Relaxed crystal structures

PbAl2O4 (Ama2), relaxed in HSE06:
{"group": "Ama2", "cell": {"a": 8.487, "b": 9.271, "c": 5.102}, "sites": [["Pb", "4b", 0.25, 0.0337, 0], ["Al", "8c", 0.0542, 0.1716, 0.4687], ["O", "4a", 0, 0, 0.3614], ["O", "4b", 0.25, 0.1848, 0.351], ["O", "8c", 0.0554, 0.1924, 0.8112]]}
